Relaxed structures from a DFT study of N2H4 adsorbed on Ir(111) precovered with 3.9 NH per nm²

They can include metastable forms and reference structures, such as a clean host or a free molecule. Learned potentials proposed many of the starting structures, and made any amorphous part.

A slab (H8Ir96N6), relaxed in rev-vdW-DF2 with the first 64 atoms held:
110
Lattice="10.9144 0 0 -5.4572 9.4522 0 0 0 27.5" pbc="T T F"
Ir 1.364 0.788 6
Ir 4.093 0.788 6
Ir 6.822 0.788 6
Ir 9.55 0.788 6
Ir 0 3.151 6
Ir 2.729 3.151 6
Ir 5.457 3.151 6
Ir 8.186 3.151 6
Ir -1.364 5.514 6
Ir 1.364 5.514 6
Ir 4.093 5.514 6
Ir 6.822 5.514 6
Ir -2.729 7.877 6
Ir 0 7.877 6
Ir 2.729 7.877 6
Ir 5.457 7.877 6
Ir 0 0 8.228
Ir 2.729 0 8.228
Ir 5.457 0 8.228
Ir 8.186 0 8.228
Ir -1.364 2.363 8.228
Ir 1.364 2.363 8.228
Ir 4.093 2.363 8.228
Ir 6.822 2.363 8.228
Ir -2.729 4.726 8.228
Ir 0 4.726 8.228
Ir 2.729 4.726 8.228
Ir 5.457 4.726 8.228
Ir -4.093 7.089 8.228
Ir -1.364 7.089 8.228
Ir 1.364 7.089 8.228
Ir 4.093 7.089 8.228
Ir 0 1.575 10.456
Ir 2.729 1.575 10.456
Ir 5.457 1.575 10.456
Ir 8.186 1.575 10.456
Ir -1.364 3.938 10.456
Ir 1.364 3.938 10.456
Ir 4.093 3.938 10.456
Ir 6.822 3.938 10.456
Ir -2.729 6.301 10.456
Ir 0 6.301 10.456
Ir 2.729 6.301 10.456
Ir 5.457 6.301 10.456
Ir -4.093 8.665 10.456
Ir -1.364 8.665 10.456
Ir 1.364 8.665 10.456
Ir 4.093 8.665 10.456
Ir 1.364 0.788 12.684
Ir 4.093 0.788 12.684
Ir 6.822 0.788 12.684
Ir 9.55 0.788 12.684
Ir 0 3.151 12.684
Ir 2.729 3.151 12.684
Ir 5.457 3.151 12.684
Ir 8.186 3.151 12.684
Ir -1.364 5.514 12.684
Ir 1.364 5.514 12.684
Ir 4.093 5.514 12.684
Ir 6.822 5.514 12.684
Ir -2.729 7.877 12.684
Ir 0 7.877 12.684
Ir 2.729 7.877 12.684
Ir 5.457 7.877 12.684
Ir 0.003 0.002 14.873
Ir -1.359 2.367 14.907
Ir 1.371 2.37 14.914
Ir 4.1 2.361 14.908
Ir 6.82 2.35 14.895
Ir -2.723 4.735 14.89
Ir 0.005 4.727 14.878
Ir 2.731 4.728 14.908
Ir 5.453 4.72 14.893
Ir -4.081 7.096 14.902
Ir -1.348 7.091 14.923
Ir 1.359 7.09 14.914
Ir 4.093 7.088 14.913
Ir -2.726 9.449 14.91
Ir -0.001 9.444 14.862
Ir 2.735 9.446 14.911
Ir 0.009 1.629 17.148
Ir 2.731 1.601 17.057
Ir 8.2 1.616 17.057
Ir 6.806 3.912 17.069
Ir 2.778 6.322 17.148
Ir 5.484 6.273 17.052
Ir 5.484 1.597 17.166
Ir -1.392 3.89 17.169
Ir 1.398 3.884 17.169
Ir 4.142 3.927 17.159
Ir -2.76 6.312 17.157
Ir -4.038 8.633 17.164
Ir 4.064 8.631 17.155
Ir -1.376 8.683 17.154
Ir 1.398 8.677 17.157
Ir 0.01 6.302 17.252
N 0.009 0.005 18.344
N 5.471 0.005 18.399
N -1.444 5.466 18.417
N 1.46 5.47 18.423
N 4.137 3.89 19.299
H 0.005 0.014 19.368
H -1.459 5.457 19.441
H 1.411 5.504 19.447
H 0.025 9.43 19.422
H 4.722 3.086 19.558
H 3.178 3.668 19.594
H 4.122 5.841 19.641
H 5.575 5.157 19.793
N 4.591 5.03 20.079

A slab (H8Ir96N6), relaxed in rev-vdW-DF2 with the first 64 atoms held:
110
Lattice="10.9144 0 0 -5.4572 9.4522 0 0 0 27.5" pbc="T T F"
Ir 1.364 0.788 6
Ir 4.093 0.788 6
Ir 6.822 0.788 6
Ir 9.55 0.788 6
Ir 0 3.151 6
Ir 2.729 3.151 6
Ir 5.457 3.151 6
Ir 8.186 3.151 6
Ir -1.364 5.514 6
Ir 1.364 5.514 6
Ir 4.093 5.514 6
Ir 6.822 5.514 6
Ir -2.729 7.877 6
Ir 0 7.877 6
Ir 2.729 7.877 6
Ir 5.457 7.877 6
Ir 0 0 8.228
Ir 2.729 0 8.228
Ir 5.457 0 8.228
Ir 8.186 0 8.228
Ir -1.364 2.363 8.228
Ir 1.364 2.363 8.228
Ir 4.093 2.363 8.228
Ir 6.822 2.363 8.228
Ir -2.729 4.726 8.228
Ir 0 4.726 8.228
Ir 2.729 4.726 8.228
Ir 5.457 4.726 8.228
Ir -4.093 7.089 8.228
Ir -1.364 7.089 8.228
Ir 1.364 7.089 8.228
Ir 4.093 7.089 8.228
Ir 0 1.575 10.456
Ir 2.729 1.575 10.456
Ir 5.457 1.575 10.456
Ir 8.186 1.575 10.456
Ir -1.364 3.938 10.456
Ir 1.364 3.938 10.456
Ir 4.093 3.938 10.456
Ir 6.822 3.938 10.456
Ir -2.729 6.301 10.456
Ir 0 6.301 10.456
Ir 2.729 6.301 10.456
Ir 5.457 6.301 10.456
Ir -4.093 8.665 10.456
Ir -1.364 8.665 10.456
Ir 1.364 8.665 10.456
Ir 4.093 8.665 10.456
Ir 1.364 0.788 12.684
Ir 4.093 0.788 12.684
Ir 6.822 0.788 12.684
Ir 9.55 0.788 12.684
Ir 0 3.151 12.684
Ir 2.729 3.151 12.684
Ir 5.457 3.151 12.684
Ir 8.186 3.151 12.684
Ir -1.364 5.514 12.684
Ir 1.364 5.514 12.684
Ir 4.093 5.514 12.684
Ir 6.822 5.514 12.684
Ir -2.729 7.877 12.684
Ir 0 7.877 12.684
Ir 2.729 7.877 12.684
Ir 5.457 7.877 12.684
Ir 2.734 0.001 14.896
Ir 5.461 0.003 14.858
Ir 6.83 2.349 14.924
Ir -1.362 2.37 14.905
Ir 1.364 2.361 14.911
Ir 4.108 2.369 14.921
Ir 0.008 4.722 14.906
Ir 2.738 4.722 14.926
Ir 5.461 4.723 14.857
Ir 8.177 4.719 14.895
Ir -1.362 7.094 14.89
Ir 1.356 7.085 14.906
Ir 4.101 7.089 14.906
Ir 6.826 7.07 14.914
Ir -5.453 9.448 14.891
Ir 2.727 9.447 14.908
Ir 2.708 1.573 17.062
Ir 5.481 1.565 17.133
Ir 8.223 1.609 17.15
Ir 6.834 3.9 17.146
Ir 2.72 6.345 17.06
Ir -4.039 8.63 17.079
Ir 0.042 1.573 17.158
Ir -1.367 3.947 17.15
Ir 1.405 3.91 17.152
Ir 4.092 3.923 17.156
Ir -2.699 6.334 17.152
Ir 0.041 6.286 17.154
Ir 5.468 6.344 17.153
Ir 1.367 8.622 17.16
Ir 4.117 8.632 17.169
Ir -1.395 8.69 17.17
N 9.578 0.774 18.405
N 5.479 4.741 18.381
N -1.346 5.524 18.422
N 0.01 9.449 18.398
N 1.384 3.884 19.299
H 5.465 0.007 19.422
H 9.568 0.752 19.428
H 5.525 4.741 19.404
H -1.419 5.558 19.444
H 1.973 3.09 19.58
H 0.423 3.655 19.581
H 1.301 5.831 19.642
H 2.778 5.207 19.763
N 1.808 5.038 20.074

A slab (H8Ir96N6), relaxed in rev-vdW-DF2 with the first 64 atoms held:
110
Lattice="10.9144 0 0 -5.4572 9.4522 0 0 0 27.5" pbc="T T F"
Ir 1.364 0.788 6
Ir 4.093 0.788 6
Ir 6.822 0.788 6
Ir 9.55 0.788 6
Ir 0 3.151 6
Ir 2.729 3.151 6
Ir 5.457 3.151 6
Ir 8.186 3.151 6
Ir -1.364 5.514 6
Ir 1.364 5.514 6
Ir 4.093 5.514 6
Ir 6.822 5.514 6
Ir -2.729 7.877 6
Ir 0 7.877 6
Ir 2.729 7.877 6
Ir 5.457 7.877 6
Ir 0 0 8.228
Ir 2.729 0 8.228
Ir 5.457 0 8.228
Ir 8.186 0 8.228
Ir -1.364 2.363 8.228
Ir 1.364 2.363 8.228
Ir 4.093 2.363 8.228
Ir 6.822 2.363 8.228
Ir -2.729 4.726 8.228
Ir 0 4.726 8.228
Ir 2.729 4.726 8.228
Ir 5.457 4.726 8.228
Ir -4.093 7.089 8.228
Ir -1.364 7.089 8.228
Ir 1.364 7.089 8.228
Ir 4.093 7.089 8.228
Ir 0 1.575 10.456
Ir 2.729 1.575 10.456
Ir 5.457 1.575 10.456
Ir 8.186 1.575 10.456
Ir -1.364 3.938 10.456
Ir 1.364 3.938 10.456
Ir 4.093 3.938 10.456
Ir 6.822 3.938 10.456
Ir -2.729 6.301 10.456
Ir 0 6.301 10.456
Ir 2.729 6.301 10.456
Ir 5.457 6.301 10.456
Ir -4.093 8.665 10.456
Ir -1.364 8.665 10.456
Ir 1.364 8.665 10.456
Ir 4.093 8.665 10.456
Ir 1.364 0.788 12.684
Ir 4.093 0.788 12.684
Ir 6.822 0.788 12.684
Ir 9.55 0.788 12.684
Ir 0 3.151 12.684
Ir 2.729 3.151 12.684
Ir 5.457 3.151 12.684
Ir 8.186 3.151 12.684
Ir -1.364 5.514 12.684
Ir 1.364 5.514 12.684
Ir 4.093 5.514 12.684
Ir 6.822 5.514 12.684
Ir -2.729 7.877 12.684
Ir 0 7.877 12.684
Ir 2.729 7.877 12.684
Ir 5.457 7.877 12.684
Ir 1.37 2.355 14.877
Ir 4.103 2.36 14.908
Ir 6.826 2.358 14.913
Ir 9.549 2.362 14.906
Ir -2.728 4.73 14.867
Ir -0.001 4.729 14.897
Ir 2.736 4.731 14.931
Ir 5.467 4.721 14.906
Ir -4.085 7.091 14.904
Ir -1.351 7.088 14.927
Ir 1.364 7.09 14.854
Ir 4.092 7.087 14.903
Ir -2.723 9.44 14.895
Ir -0.001 9.446 14.873
Ir 2.713 9.432 14.939
Ir 5.454 9.45 14.865
Ir 2.727 1.597 17.053
Ir 5.473 1.606 17.142
Ir 8.2 1.575 17.058
Ir 1.355 3.879 17.068
Ir 0.031 6.271 17.13
Ir 2.775 6.299 17.145
Ir 5.451 6.286 17.055
Ir 4.125 8.656 17.133
Ir 0.016 1.617 17.177
Ir -1.306 3.919 17.164
Ir 4.101 3.939 17.159
Ir 6.815 3.915 17.163
Ir -2.719 6.343 17.168
Ir -4.038 8.643 17.189
Ir -1.416 8.652 17.163
Ir 1.427 8.695 17.3
N 0.028 0.009 18.389
N 5.373 0.049 18.404
N -2.703 4.725 18.37
N 1.389 6.99 18.423
N 4.078 3.893 19.301
H 0.021 0.017 19.413
H 5.344 0.037 19.427
H -2.658 4.721 19.393
H 1.359 6.964 19.447
H 4.655 3.088 19.573
H 3.112 3.689 19.585
H 5.491 5.204 19.735
H 4.012 5.832 19.665
N 4.53 5.037 20.076

A slab (H4Ir96N4), relaxed in rev-vdW-DF2 with the first 64 atoms held:
104
Lattice="10.9144 0 0 -5.4572 9.4522 0 0 0 27.5" pbc="T T F"
Ir 1.364 0.788 6
Ir 4.093 0.788 6
Ir 6.822 0.788 6
Ir 9.55 0.788 6
Ir 0 3.151 6
Ir 2.729 3.151 6
Ir 5.457 3.151 6
Ir 8.186 3.151 6
Ir -1.364 5.514 6
Ir 1.364 5.514 6
Ir 4.093 5.514 6
Ir 6.822 5.514 6
Ir -2.729 7.877 6
Ir 0 7.877 6
Ir 2.729 7.877 6
Ir 5.457 7.877 6
Ir 0 0 8.228
Ir 2.729 0 8.228
Ir 5.457 0 8.228
Ir 8.186 0 8.228
Ir -1.364 2.363 8.228
Ir 1.364 2.363 8.228
Ir 4.093 2.363 8.228
Ir 6.822 2.363 8.228
Ir -2.729 4.726 8.228
Ir 0 4.726 8.228
Ir 2.729 4.726 8.228
Ir 5.457 4.726 8.228
Ir -4.093 7.089 8.228
Ir -1.364 7.089 8.228
Ir 1.364 7.089 8.228
Ir 4.093 7.089 8.228
Ir 0 1.575 10.456
Ir 2.729 1.575 10.456
Ir 5.457 1.575 10.456
Ir 8.186 1.575 10.456
Ir -1.364 3.938 10.456
Ir 1.364 3.938 10.456
Ir 4.093 3.938 10.456
Ir 6.822 3.938 10.456
Ir -2.729 6.301 10.456
Ir 0 6.301 10.456
Ir 2.729 6.301 10.456
Ir 5.457 6.301 10.456
Ir -4.093 8.665 10.456
Ir -1.364 8.665 10.456
Ir 1.364 8.665 10.456
Ir 4.093 8.665 10.456
Ir 1.364 0.788 12.684
Ir 4.093 0.788 12.684
Ir 6.822 0.788 12.684
Ir 9.55 0.788 12.684
Ir 0 3.151 12.684
Ir 2.729 3.151 12.684
Ir 5.457 3.151 12.684
Ir 8.186 3.151 12.684
Ir -1.364 5.514 12.684
Ir 1.364 5.514 12.684
Ir 4.093 5.514 12.684
Ir 6.822 5.514 12.684
Ir -2.729 7.877 12.684
Ir 0 7.877 12.684
Ir 2.729 7.877 12.684
Ir 5.457 7.877 12.684
Ir 5.462 0 14.859
Ir -1.365 2.366 14.899
Ir 1.363 2.353 14.893
Ir 4.114 2.366 14.918
Ir 6.83 2.35 14.925
Ir 0.001 4.726 14.892
Ir 2.744 4.733 14.903
Ir 5.463 4.722 14.863
Ir 8.179 4.718 14.901
Ir -1.362 7.091 14.896
Ir 1.36 7.088 14.902
Ir 4.103 7.09 14.914
Ir 6.827 7.069 14.915
Ir 2.727 9.445 14.909
Ir 5.458 9.447 14.894
Ir -2.721 9.451 14.901
Ir 2.695 1.588 17.065
Ir 5.482 1.563 17.131
Ir 1.409 3.898 17.076
Ir 6.829 3.898 17.15
Ir 2.708 6.331 17.067
Ir -4.041 8.629 17.082
Ir 0.047 1.591 17.164
Ir 8.222 1.614 17.15
Ir -1.353 3.947 17.155
Ir 4.055 3.92 17.163
Ir -2.699 6.333 17.164
Ir 0.057 6.264 17.166
Ir 5.466 6.347 17.151
Ir 1.363 8.617 17.161
Ir 4.112 8.634 17.168
Ir -1.397 8.689 17.17
N 9.585 0.783 18.398
N 5.454 4.737 18.362
N -1.337 5.52 18.415
N 0.006 9.446 18.395
H 5.461 0.002 19.42
H 9.594 0.785 19.421
H 5.446 4.737 19.387
H -1.332 5.505 19.439
